Relaxed point defects in MgS (F-43m)

Each is one defect in a periodic cell, named by the atoms that it adds and removes. Nearby atoms may have rearranged, and its site needn't be the most stable one. Unless it was free, the lattice is the bulk crystal's, which may come from another functional.

Li in place of one Mg atom (LiMg63S64, charge -1), relaxed in r2SCAN:
128
Lattice="-11.3255 0 11.3255 0 11.3255 11.3255 -11.3255 11.3255 0" pbc="T T T"
S -4.25 4.25 4.249
S -7.08 7.08 4.248
S -9.91 9.907 4.248
S -12.748 12.746 4.248
Mg -11.328 11.326 5.646
Mg -2.829 2.828 5.658
Mg -5.665 5.665 5.663
Mg 0.001 5.662 5.663
Mg -8.502 8.5 5.657
Mg -5.665 11.328 5.663
S -7.079 4.25 7.077
S -9.91 7.079 7.079
S -4.25 7.079 7.077
S -12.743 9.911 7.078
S -7.08 9.908 7.078
S -15.574 12.744 7.079
S -9.912 12.741 7.078
S -12.745 15.573 7.079
Mg -5.671 2.827 8.498
Mg -8.501 5.657 8.499
Mg -2.829 5.669 8.499
Mg -11.329 8.492 8.492
Mg -5.658 8.499 8.499
Mg -14.161 11.324 8.492
Mg -8.493 11.327 8.492
Mg -11.325 14.16 8.492
S -9.908 4.249 9.906
S -12.742 7.078 9.911
S -7.08 7.079 9.908
S -15.576 9.911 9.91
S -9.911 9.91 9.91
S -4.249 9.906 9.907
S -18.406 12.746 9.905
S -12.743 12.742 9.91
S -7.077 12.741 9.911
S -15.575 15.573 9.908
S -9.911 15.574 9.911
S -12.746 18.403 9.906
Mg -11.327 5.646 11.326
Mg -5.665 5.662 11.328
Mg -14.161 8.492 11.324
Mg -8.492 8.492 11.328
Mg -17.008 11.326 11.325
Mg -11.326 11.325 11.326
Mg -5.645 11.326 11.327
Li -0.009 11.318 11.325
Mg -19.854 14.124 11.348
Mg -14.161 14.159 11.327
Mg -8.492 14.159 11.324
Mg -11.327 17.005 11.325
Mg -5.663 16.987 11.323
Mg -14.127 19.85 11.349
S -12.746 4.249 12.746
S -15.574 7.079 12.743
S -9.911 7.078 12.741
S -18.406 9.907 12.744
S -12.742 9.91 12.741
S -7.077 9.911 12.741
S -21.239 12.741 12.74
S -15.576 12.741 12.74
S -9.91 12.741 12.742
S -4.248 12.745 12.746
S -18.404 15.574 12.736
S -12.742 15.573 12.74
S -7.079 15.573 12.744
S -15.576 18.401 12.736
S -9.908 18.404 12.744
S -12.743 21.235 12.741
Mg -19.855 11.349 14.124
Mg -22.63 14.125 14.126
Mg -11.351 19.85 14.125
Mg -14.126 22.627 14.127
Mg -14.154 5.658 14.153
Mg -16.997 8.5 14.151
Mg -11.325 8.492 14.16
Mg -14.161 11.327 14.159
Mg -8.492 11.324 14.16
Mg -17 14.156 14.157
Mg -11.328 14.159 14.16
Mg -5.657 14.153 14.153
Mg -19.821 16.978 14.158
Mg -14.158 16.995 14.158
Mg -8.5 16.995 14.152
Mg -16.98 19.818 14.158
S -12.744 7.079 15.573
S -15.574 9.908 15.572
S -9.91 9.91 15.574
S -18.405 12.735 15.574
S -12.741 12.74 15.574
S -7.079 12.744 15.573
S -21.243 15.575 15.575
S -15.573 15.57 15.572
S -9.908 15.573 15.573
S -18.405 18.403 15.572
S -12.737 18.401 15.575
S -15.576 21.24 15.575
Mg -14.154 8.499 16.994
Mg -11.325 11.325 17.006
Mg -19.821 14.156 16.979
Mg -14.158 14.156 16.998
Mg -8.499 14.152 16.994
Mg -16.989 16.986 16.989
Mg -11.329 16.987 16.989
Mg -19.819 19.818 16.997
Mg -14.158 19.818 16.98
Mg -16.989 22.648 16.989
S -12.745 9.906 18.403
S -15.575 12.734 18.402
S -9.906 12.745 18.403
S -18.405 15.57 18.405
S -12.736 15.573 18.403
S -21.241 18.401 18.401
S -15.573 18.403 18.405
S -18.402 21.24 18.402
Mg -16.979 14.156 19.82
Mg -19.82 16.996 19.819
Mg -14.157 16.978 19.82
Mg -16.997 19.818 19.819
Mg -14.125 11.347 19.852
Mg -11.349 14.123 19.852
Mg -22.628 19.849 19.85
Mg -19.852 22.627 19.851
S -12.741 12.739 21.237
S -15.574 15.573 21.242
S -18.402 18.401 21.24
S -21.236 21.234 21.233
Mg -14.125 14.124 22.629
Mg -19.852 19.85 22.627

Li in place of one Mg atom (LiMg63S64, charge +1), relaxed in r2SCAN:
128
Lattice="-11.3255 0 11.3255 0 11.3255 11.3255 -11.3255 11.3255 0" pbc="T T T"
Mg -5.695 5.698 0.007
Mg -8.372 8.531 0.189
Mg -5.673 2.845 2.844
Mg -8.383 11.138 2.789
Mg -8.484 5.673 2.855
Mg -5.523 8.427 2.902
Mg -0.288 3.044 3.04
S -4.203 4.245 4.242
S -9.901 9.887 4.208
S -12.752 12.679 4.24
S -7.037 7.074 4.255
Mg -5.702 11.32 5.624
Mg -5.695 0.008 5.697
Mg -8.484 2.855 5.673
Mg -5.618 5.665 5.663
Mg -8.489 8.473 5.651
Mg -11.288 11.289 5.66
Mg -14.136 14.15 5.663
Mg -8.493 14.118 5.66
S -7.037 4.258 7.071
S -9.904 7.063 7.061
S -4.203 7.085 7.082
S -12.72 9.894 7.056
S -7.089 9.901 7.058
S -15.521 12.729 7.05
S -9.91 12.731 7.072
S -12.711 15.582 7.072
Mg -0.279 8.292 8.288
Mg -5.523 2.904 8.425
Mg -8.373 0.189 8.53
Mg -8.489 5.653 8.471
Mg -16.99 8.514 8.513
Mg -11.31 8.481 8.479
Mg -5.678 8.481 8.48
Mg -14.109 11.321 8.479
Mg -8.49 11.314 8.492
Mg -2.925 11.376 8.491
Mg -11.305 14.153 8.501
Mg -5.699 14.17 8.481
Mg -14.134 16.991 8.504
Mg -8.49 16.992 8.534
S -9.901 4.21 9.884
S -12.72 7.059 9.891
S -7.09 7.059 9.899
S -15.511 9.89 9.887
S -9.909 9.903 9.902
S -4.285 9.902 9.901
S -12.721 12.747 9.907
S -7.094 12.746 9.906
S -18.16 12.796 9.858
S -15.52 15.604 9.925
S -9.908 15.581 9.922
S -12.748 18.413 9.972
S -20.937 10.567 10.567
Mg -8.384 2.79 11.136
Mg -5.701 5.626 11.318
Mg -11.289 5.662 11.287
Mg -14.11 8.481 11.318
Mg -8.49 8.493 11.313
Mg -16.847 11.328 11.326
Mg -11.307 11.327 11.325
Mg -5.687 11.325 11.325
Li -0.514 11.302 11.302
Mg -14.108 14.176 11.333
Mg -8.488 14.159 11.338
Mg -2.921 14.153 11.273
Mg -2.925 8.491 11.375
Mg -11.284 16.993 11.364
S -20.948 12.071 12.069
S -12.754 4.243 12.675
S -15.521 7.054 12.725
S -9.911 7.074 12.729
S -12.722 9.91 12.744
S -7.093 9.906 12.745
S -4.283 12.748 12.748
S -9.907 12.751 12.749
S -18.47 15.497 12.713
S -18.16 9.861 12.794
S -15.509 12.768 12.764
S -12.717 15.597 12.759
S -7.085 15.592 12.752
S -15.647 18.356 12.757
S -9.895 18.443 12.767
S -12.863 21.176 12.795
Mg -14.136 5.666 14.147
Mg -8.493 5.662 14.116
Mg -16.995 14.138 14.136
Mg -11.306 8.503 14.151
Mg -5.699 8.481 14.169
Mg -14.109 11.336 14.173
Mg -8.488 11.339 14.158
Mg -2.92 11.274 14.153
Mg -11.307 14.173 14.171
Mg -14.18 16.982 14.163
Mg -11.398 19.824 14.151
S -18.47 12.716 15.495
S -21.228 15.544 15.542
S -12.712 7.074 15.579
S -15.52 9.929 15.601
S -9.909 9.924 15.579
S -12.717 12.762 15.595
S -7.085 12.753 15.591
S -15.614 15.565 15.564
S -9.899 15.591 15.589
S -18.455 18.393 15.584
S -12.771 18.392 15.584
S -15.642 21.219 15.617
Mg -14.135 8.507 16.988
Mg -8.49 8.536 16.989
Mg -11.285 11.366 16.991
Mg -14.181 14.164 16.982
Mg -22.619 16.991 16.989
Mg -17.009 16.989 16.987
Mg -11.347 16.988 16.987
Mg -14.179 19.813 16.993
S -12.749 9.976 18.41
S -15.647 12.759 18.355
S -9.895 12.768 18.442
S -18.455 15.586 18.391
S -12.771 15.585 18.39
S -21.224 18.438 18.435
S -15.612 18.412 18.41
S -18.462 21.262 18.477
Mg -11.398 14.151 19.823
Mg -14.179 16.994 19.812
S -12.862 12.796 21.175
S -15.643 15.618 21.218
S -18.462 18.479 21.261

Cu in place of one Mg atom (CuMg26S27, charge -1), relaxed in r2SCAN:
54
Lattice="-8.4942 0 8.4942 0 8.4942 8.4942 -8.4942 8.4942 0" pbc="T T T"
Mg -5.665 2.829 2.835
S -4.242 4.247 4.247
S -9.911 9.916 4.247
S -7.078 7.078 4.251
Mg -5.663 5.661 5.663
Mg -8.494 8.496 5.653
Mg -11.325 11.321 5.668
S -7.078 4.251 7.078
S -9.907 7.08 7.079
S -4.249 7.076 7.078
S -12.742 9.91 7.079
S -7.078 9.911 7.081
S -9.911 12.742 7.075
Cu -8.487 0.032 8.494
Mg -8.496 5.65 8.497
Mg -11.333 8.493 8.493
Mg -5.65 8.495 8.495
Mg -14.196 11.287 8.516
Mg -8.495 11.334 8.494
Mg -11.282 14.197 8.517
S -9.914 4.248 9.915
S -12.741 7.081 9.91
S -7.08 7.082 9.906
S -15.613 9.866 9.866
S -9.909 9.909 9.91
S -4.248 9.916 9.913
S -12.741 12.746 9.899
S -7.075 12.738 9.91
S -9.862 15.618 9.866
Mg -11.324 5.668 11.324
Mg -14.197 8.514 11.288
Mg -8.495 8.492 11.335
Mg -16.963 11.285 11.286
Mg -11.331 11.331 11.331
Mg -14.154 14.152 11.331
Mg -8.513 14.194 11.284
Mg -11.282 16.967 11.284
S -9.912 7.08 12.743
S -12.741 9.901 12.741
S -7.078 9.91 12.741
S -15.585 12.745 12.743
S -9.9 12.745 12.741
S -12.739 15.584 12.738
Mg -11.288 8.516 14.199
Mg -14.151 11.331 14.152
Mg -8.515 11.287 14.195
Mg -16.965 14.201 14.201
Mg -11.331 14.15 14.153
Mg -14.195 16.964 14.196
S -9.863 9.866 15.615
S -12.742 12.743 15.586
S -15.617 15.623 15.619
Mg -11.284 11.284 16.965
Mg -14.198 14.199 16.967

Cu in place of one Mg atom (CuMg26S27, charge +3), relaxed in r2SCAN:
54
Lattice="-8.4942 0 8.4942 0 8.4942 8.4942 -8.4942 8.4942 0" pbc="T T T"
Mg -5.361 5.389 0.276
Mg -0.122 2.796 2.82
Mg -8.393 5.683 2.855
Mg -5.51 8.385 3.039
S -4.239 4.223 4.213
S -9.93 9.86 4.229
S -7.056 7.069 4.299
Mg -0.261 5.309 5.276
Mg -5.406 0.266 5.353
Mg -2.833 2.807 5.639
Mg -11.285 5.674 5.624
Mg -5.66 11.281 5.637
Mg -5.647 5.625 5.665
Mg -8.492 8.474 5.683
S -7.094 4.222 7.05
S -4.22 7.074 7.03
S -7.062 9.903 7.038
S -9.876 12.71 7.044
S -9.912 7.059 7.057
S -12.721 9.877 7.073
Mg -5.595 2.897 8.358
Mg -2.902 5.57 8.365
Mg -5.666 8.474 8.438
Mg -8.495 5.655 8.456
Mg -11.254 8.483 8.47
Cu -0.974 8.489 8.461
Mg -8.464 11.269 8.457
S -15.941 8.081 9.126
S -7.07 7.061 9.843
S -9.92 4.214 9.861
S -12.701 7.111 9.915
S -9.888 9.909 9.871
S -4.268 9.921 9.859
S -12.729 12.713 9.87
S -7.101 12.743 9.875
S -10.003 15.505 9.917
S -15.386 9.854 9.982
Mg -5.679 5.648 11.22
Mg -8.47 8.473 11.224
Mg -11.303 5.634 11.303
Mg -2.918 8.543 11.326
Mg -11.266 11.332 11.274
Mg -5.686 11.316 11.294
S -15.541 12.638 12.609
S -9.876 7.077 12.684
S -7.12 9.903 12.696
S -12.656 9.953 12.74
S -9.894 12.788 12.672
S -12.767 15.521 12.688
Mg -11.323 8.445 14.091
Mg -8.479 11.387 14.068
S -9.956 9.962 15.484
S -12.76 12.769 15.496
Mg -11.373 11.347 16.943

Cu in place of one Mg atom (CuMg26S27, atomic moments summing to 0.8 μB), loosely relaxed in r2SCAN:
54
Lattice="-8.4942 0 8.4942 0 8.4942 8.4942 -8.4942 8.4942 0" pbc="T T T"
Mg -5.681 5.669 0.028
Mg -2.787 0.011 2.793
Mg -8.462 5.666 2.823
Mg -2.833 5.655 2.831
S -4.248 4.241 4.248
S -9.897 9.908 4.245
S -7.069 7.08 4.253
Mg -5.706 0.012 5.703
Mg -8.504 2.828 5.678
Mg -11.325 5.672 5.662
Mg -5.659 5.657 5.667
Mg -0.032 5.665 5.673
Mg -8.488 8.49 5.665
Mg -11.333 11.31 5.658
S -7.081 4.25 7.082
S -9.91 7.084 7.081
S -4.245 7.084 7.074
S -12.75 9.907 7.092
S -7.076 9.911 7.077
S -9.914 12.717 7.075
Cu -8.491 0.023 8.494
Mg -11.302 2.826 8.481
Mg -5.685 2.824 8.508
Mg -8.493 5.665 8.494
Mg -2.812 5.67 8.467
Mg -11.326 8.491 8.5
Mg -5.662 8.491 8.49
Mg -8.492 11.315 8.495
S -9.804 15.599 9.818
S -9.906 4.252 9.907
S -12.742 7.081 9.917
S -7.08 7.084 9.909
S -15.628 9.869 9.871
S -9.913 9.911 9.911
S -4.235 9.906 9.896
S -7.073 12.718 9.917
S -12.732 12.758 9.907
Mg -8.485 2.83 11.313
Mg -5.66 5.672 11.325
Mg -14.177 8.503 11.31
Mg -8.499 8.492 11.324
Mg -11.327 11.328 11.326
Mg -5.652 11.308 11.331
S -9.917 7.081 12.735
S -12.741 9.913 12.742
S -7.09 9.909 12.745
S -15.571 12.76 12.749
S -9.91 12.758 12.733
S -12.741 15.601 12.742
Mg -11.304 8.504 14.173
Mg -14.155 11.328 14.157
S -9.855 9.867 15.616
S -12.749 12.76 15.574
S -15.677 15.596 15.662

Cu in place of one Mg atom (CuMg26S27, charge +2, atomic moments summing to 0.8 μB), relaxed in r2SCAN:
54
Lattice="-8.4942 0 8.4942 0 8.4942 8.4942 -8.4942 8.4942 0" pbc="T T T"
Mg -5.641 5.717 0.274
Mg -0.069 2.608 2.607
Mg -8.523 5.662 2.888
Mg -5.485 8.388 2.95
S -4.194 4.218 4.225
S -7.041 7.058 4.225
S -9.896 9.825 4.167
Mg -0.233 5.188 5.193
Mg -5.635 5.627 5.636
Mg -2.824 8.436 5.622
Mg -8.472 8.453 5.642
Mg -11.253 11.281 5.599
Mg -5.625 0.264 5.692
Mg -8.526 2.891 5.66
Mg -11.41 5.715 5.709
Mg -5.675 11.288 5.657
S -4.222 7.049 7.044
S -7.075 9.88 7.049
S -9.831 12.709 7.042
S -7.048 4.224 7.065
S -9.893 7.064 7.06
S -12.59 9.931 7.091
S -15.637 8.211 8.231
Mg -5.49 2.929 8.381
Mg -2.827 5.611 8.422
Cu -0.885 8.441 8.425
Mg -8.477 5.644 8.456
Mg -11.197 8.5 8.514
Mg -5.667 8.453 8.454
Mg -8.435 11.286 8.493
Mg -3 11.399 8.474
S -15.273 9.68 9.69
S -9.9 4.176 9.834
S -7.08 7.055 9.878
S -9.852 9.935 9.936
S -4.304 9.901 9.895
S -12.687 12.754 9.916
S -12.593 7.092 9.953
S -7.125 12.764 9.951
S -10.022 15.521 9.955
Mg -11.255 5.599 11.301
Mg -5.674 5.65 11.271
Mg -8.441 8.486 11.293
Mg -11.275 11.34 11.333
Mg -5.678 11.325 11.332
Mg -2.982 8.467 11.37
S -15.549 12.493 12.487
S -9.833 7.044 12.726
S -12.684 9.933 12.76
S -7.13 9.947 12.766
S -9.978 12.804 12.797
S -12.933 15.591 12.844
S -10.035 9.986 15.531
S -12.945 12.874 15.591

Cu in place of one Mg atom (CuMg63S64, charge +1, atomic moments summing to 1.5 μB), relaxed in r2SCAN:
128
Lattice="-11.3255 0 11.3255 0 11.3255 11.3255 -11.3255 11.3255 0" pbc="T T T"
Mg -8.5 8.519 0.051
Mg -2.818 0.048 2.825
Mg -5.667 2.833 2.831
Mg -2.825 5.646 2.826
Mg -8.489 5.656 2.835
Mg -11.274 8.517 2.831
Mg -5.645 8.473 2.841
Mg -11.338 14.135 2.835
Mg -8.456 11.285 2.873
S -4.241 4.236 4.245
S -7.075 7.069 4.25
S -9.895 9.907 4.274
S -12.726 12.732 4.26
Mg -2.838 8.474 5.648
Mg -5.662 0.007 5.663
Mg -8.492 2.834 5.656
Mg -11.326 5.665 5.659
Mg -5.66 5.651 5.665
Mg -14.149 8.5 5.665
Mg -8.482 8.471 5.684
Mg -11.315 11.319 5.691
Mg -5.663 11.317 5.662
Mg -14.155 14.159 5.672
Mg -8.492 14.158 5.673
Mg -11.324 16.99 5.668
S -7.08 4.236 7.084
S -9.913 7.064 7.09
S -4.246 7.071 7.08
S -12.74 9.905 7.085
S -7.076 9.906 7.083
S -15.569 12.737 7.082
S -9.903 12.746 7.085
S -12.735 15.573 7.082
Mg -8.504 0.048 8.502
Mg -8.498 5.646 8.501
Mg -14.156 5.668 8.494
Mg -16.987 8.501 8.502
Mg -11.323 8.491 8.501
Mg -5.674 8.476 8.49
Mg -0.048 8.521 8.5
Mg -14.151 11.324 8.501
Mg -8.494 11.321 8.498
Mg -2.869 11.295 8.453
Mg -16.981 14.158 8.496
Mg -11.323 14.155 8.501
Mg -5.672 14.159 8.492
Mg -14.157 16.983 8.494
Mg -8.502 16.999 8.503
S -9.924 4.215 9.923
S -12.74 7.071 9.912
S -7.085 7.066 9.915
S -15.567 9.906 9.911
S -9.909 9.908 9.911
S -4.262 9.914 9.901
S -18.396 12.731 9.924
S -12.74 12.742 9.911
S -7.081 12.746 9.907
S -15.57 15.573 9.915
S -9.908 15.577 9.911
S -12.735 18.408 9.914
Cu -11.332 0.1 11.32
Mg -11.325 5.665 11.326
Mg -14.151 8.491 11.328
Mg -8.499 8.492 11.324
Mg -2.82 8.521 11.279
Mg -16.963 11.32 11.335
Mg -11.325 11.324 11.326
Mg -5.684 11.322 11.319
Mg -19.821 14.133 11.313
Mg -2.833 14.138 11.333
Mg -14.151 14.155 11.327
Mg -8.498 14.155 11.326
Mg -16.983 16.99 11.327
Mg -11.323 16.978 11.328
Mg -5.667 16.991 11.324
S -12.628 21.342 12.644
S -12.727 4.215 12.728
S -15.563 7.065 12.738
S -9.91 7.072 12.74
S -12.741 9.908 12.741
S -7.082 9.907 12.74
S -21.273 12.599 12.708
S -15.568 12.745 12.746
S -9.91 12.742 12.741
S -4.25 12.733 12.729
S -18.42 15.554 12.74
S -12.741 15.577 12.742
S -7.077 15.572 12.738
S -15.544 18.439 12.729
S -9.91 18.406 12.741
S -18.382 9.909 12.755
Mg -14.147 16.998 14.149
Mg -8.495 5.666 14.156
Mg -11.327 8.492 14.151
Mg -5.663 8.501 14.15
Mg -14.154 11.321 14.155
Mg -8.498 11.325 14.151
Mg -16.98 14.157 14.159
Mg -11.325 14.156 14.152
S -12.729 18.437 15.547
S -15.547 21.247 15.549
S -12.736 7.065 15.564
S -15.57 9.906 15.572
S -9.91 9.907 15.567
S -18.402 12.749 15.575
S -12.745 12.746 15.568
S -7.079 12.737 15.57
S -21.235 15.556 15.558
S -15.569 15.59 15.566
S -9.913 15.573 15.572
S -18.404 18.413 15.571
Mg -8.5 8.501 16.986
Mg -11.333 11.322 16.962
Mg -14.16 14.159 16.978
Mg -16.989 16.995 16.988
S -12.751 9.913 18.384
S -9.923 12.734 18.395
S -15.577 12.752 18.398
S -18.409 15.59 18.409
S -12.743 15.56 18.415
S -21.247 18.439 18.431
S -15.573 18.414 18.404
S -18.428 21.247 18.428
Mg -11.317 14.141 19.812
S -15.559 15.559 21.234
S -18.431 18.439 21.248
S -12.705 12.613 21.265
S -21.338 21.342 21.342

Tl in place of one Mg atom (Mg26S27Tl, charge +1), relaxed in r2SCAN:
54
Lattice="-8.4942 0 8.4942 0 8.4942 8.4942 -8.4942 8.4942 0" pbc="T T T"
Mg -2.881 2.878 0.034
Mg -5.631 5.628 0.041
Mg -5.658 2.825 2.835
Mg -2.831 5.652 2.833
Mg -2.864 0.031 2.868
Mg -0.032 2.875 2.88
Mg -8.45 5.626 2.865
Mg -5.618 8.448 2.877
S -4.245 4.242 4.248
S -7.076 7.077 4.256
S -9.904 9.906 4.251
Mg -5.628 0.031 5.629
Mg -8.459 2.878 5.612
Mg -0.039 5.627 5.632
Mg -2.879 8.45 5.615
Mg -11.32 5.675 5.668
Mg -5.659 5.652 5.665
Mg -8.491 8.491 5.676
Mg -11.326 11.319 5.663
Mg -5.673 11.322 5.673
S -7.082 4.245 7.083
S -9.908 7.079 7.08
S -4.251 7.078 7.079
S -12.739 9.905 7.084
S -7.077 9.909 7.079
S -9.908 12.733 7.081
Tl -8.5 0.043 8.49
Mg -5.615 2.874 8.463
Mg -2.861 5.627 8.457
Mg -8.493 5.672 8.495
Mg -11.313 8.491 8.496
Mg -5.673 8.491 8.494
Mg -8.493 11.31 8.495
S -9.905 4.246 9.906
S -12.734 7.078 9.911
S -7.08 7.08 9.908
S -9.91 9.909 9.91
S -4.247 9.906 9.906
S -7.077 12.731 9.91
S -12.735 12.752 9.922
S -15.505 9.969 9.979
S -9.948 15.525 9.954
Mg -5.668 5.674 11.32
Mg -8.495 8.491 11.314
Mg -11.316 11.322 11.315
S -9.91 7.079 12.736
S -12.743 9.931 12.739
S -7.082 9.906 12.739
S -15.561 12.752 12.747
S -9.923 12.753 12.734
S -12.741 15.569 12.741
S -9.982 9.977 15.498
S -15.531 15.527 15.533
S -12.749 12.753 15.56

Tl in place of one Mg atom (Mg26S27Tl, charge -1), relaxed in r2SCAN:
54
Lattice="-8.4942 0 8.4942 0 8.4942 8.4942 -8.4942 8.4942 0" pbc="T T T"
Mg -5.758 8.49 2.737
Mg -8.492 11.238 2.745
Mg -5.642 2.882 2.855
Mg -8.497 5.647 2.898
Mg -11.36 8.525 2.92
S -4.218 4.288 4.278
S -7.069 7.083 4.277
S -9.908 9.943 4.288
Mg -8.477 2.886 5.641
Mg -14.071 8.523 5.632
Mg -5.636 5.7 5.698
Mg -8.492 8.5 5.678
Mg -11.285 11.381 5.705
S -7.062 4.274 7.08
S -9.907 7.07 7.08
S -4.221 7.107 7.11
S -12.701 9.943 7.083
S -7.069 9.919 7.104
S -9.875 12.795 7.116
Tl -0.441 8.034 8.052
Mg -11.351 2.89 8.513
Mg -14.089 5.647 8.492
Mg -8.483 5.668 8.507
Mg -11.31 8.499 8.497
Mg -5.634 8.519 8.529
Mg -14.244 11.237 8.498
Mg -8.468 11.358 8.521
Mg -11.379 14.116 8.572
S -15.692 9.798 9.792
S -9.91 4.275 9.929
S -12.711 7.083 9.921
S -7.061 7.091 9.927
S -9.884 9.917 9.919
S -12.829 12.65 9.896
S -7.054 12.786 9.934
S -4.235 9.95 9.953
S -10.206 15.322 10.275
Mg -11.345 11.321 11.33
Mg -14.139 14.136 11.344
Mg -11.292 5.7 11.354
Mg -8.46 8.518 11.356
S -12.836 9.886 12.647
S -15.588 12.651 12.654
S -9.91 12.719 12.731
S -12.735 15.561 12.749
S -9.881 7.108 12.769
S -7.037 9.948 12.756
Mg -11.381 8.552 14.103
Mg -14.153 11.321 14.137
Mg -16.913 14.115 14.105
Mg -11.332 14.126 14.148
S -10.187 10.25 15.3
S -15.211 15.321 15.28
S -12.752 12.722 15.57

Tl in place of one Mg atom (Mg26S27Tl, charge -3), loosely relaxed in r2SCAN:
54
Lattice="-8.4942 0 8.4942 0 8.4942 8.4942 -8.4942 8.4942 0" pbc="T T T"
Mg -5.79 5.779 0.038
Mg -8.454 5.778 2.702
Mg -2.883 0.112 2.858
S -4.271 4.279 4.223
S -9.911 9.969 4.236
S -7.093 7.111 4.255
Mg -5.636 0.113 5.612
Mg -2.852 2.841 5.642
Mg -5.701 5.708 5.649
Mg -8.506 8.517 5.643
Mg -8.538 2.865 5.702
Mg -0.092 5.743 5.728
Mg -2.647 8.428 5.85
S -7.072 4.292 7.065
S -9.914 7.108 7.075
S -4.32 7.088 7.064
S -7.071 9.911 7.057
S -12.753 9.97 7.078
S -9.926 12.636 7.064
Mg -2.77 5.74 8.405
Tl -8.557 15.863 8.437
Mg -5.721 2.849 8.538
Mg -11.287 2.867 8.452
Mg -8.492 5.679 8.497
Mg -11.345 8.518 8.483
Mg -5.665 8.508 8.492
Mg -8.511 11.271 8.477
S -9.924 4.293 9.919
S -12.735 7.113 9.896
S -7.066 7.097 9.923
S -9.931 9.911 9.919
S -15.591 9.983 9.893
S -4.265 9.973 9.887
S -12.767 12.721 9.882
S -7.107 12.664 9.878
S -10.484 15.198 10.418
Mg -14.24 8.532 11.244
Mg -8.45 2.85 11.269
Mg -11.34 5.71 11.289
Mg -8.496 8.508 11.324
Mg -5.693 11.345 11.296
Mg -11.351 11.352 11.362
Mg -14.11 14.164 11.375
S -9.925 7.09 12.67
S -7.101 9.974 12.724
S -15.603 12.722 12.72
S -12.736 15.676 12.749
S -12.702 9.85 12.783
S -9.875 12.748 12.753
Mg -14.121 11.354 14.134
Mg -11.358 14.171 14.122
S -15.071 15.206 15.004
S -9.866 10.018 15.619
S -12.729 12.751 15.607

Tl in place of one Mg atom (Mg26S27Tl, charge -2, atomic moments summing to 0.2 μB), relaxed in r2SCAN:
54
Lattice="-8.4942 0 8.4942 0 8.4942 8.4942 -8.4942 8.4942 0" pbc="T T T"
Mg -5.687 2.882 2.808
Mg -8.512 5.687 2.83
Mg -2.898 0.091 2.878
S -4.261 4.293 4.234
S -9.92 9.974 4.245
S -7.102 7.104 4.259
Mg -5.617 0.092 5.599
Mg -8.514 8.525 5.648
Mg -8.526 2.837 5.711
Mg -2.836 2.878 5.659
Mg -5.686 5.709 5.661
S -7.079 4.287 7.065
S -9.921 7.102 7.068
S -4.282 7.096 7.081
S -7.08 9.929 7.067
S -12.743 9.975 7.07
S -9.914 12.738 7.077
Mg -11.279 2.839 8.464
Mg -5.731 2.829 8.515
Mg -14.157 5.686 8.475
Mg -8.498 5.68 8.491
Mg -2.864 5.668 8.492
Mg -11.34 8.524 8.476
Mg -5.663 8.519 8.499
Mg -8.504 11.327 8.485
Tl -8.518 16.114 8.475
S -9.923 4.287 9.911
S -12.73 7.104 9.887
S -7.075 7.099 9.915
S -9.922 9.929 9.91
S -15.586 9.967 9.896
S -4.266 9.977 9.902
S -12.796 12.694 9.895
S -7.101 12.747 9.887
S -10.418 15.219 10.385
Mg -14.236 8.51 11.247
Mg -8.474 2.829 11.259
Mg -11.328 5.71 11.303
Mg -8.491 8.519 11.327
Mg -11.356 11.339 11.351
Mg -14.13 14.164 11.354
S -9.909 7.097 12.708
S -12.743 9.849 12.741
S -7.087 9.976 12.724
S -15.59 12.694 12.689
S -12.746 15.633 12.739
S -9.901 12.707 12.776
Mg -8.498 5.668 14.127
Mg -14.132 11.339 14.127
Mg -11.357 14.167 14.124
Mg -11.25 8.5 14.234
S -15.102 15.223 15.069
S -9.915 9.984 15.571
S -12.706 12.709 15.58
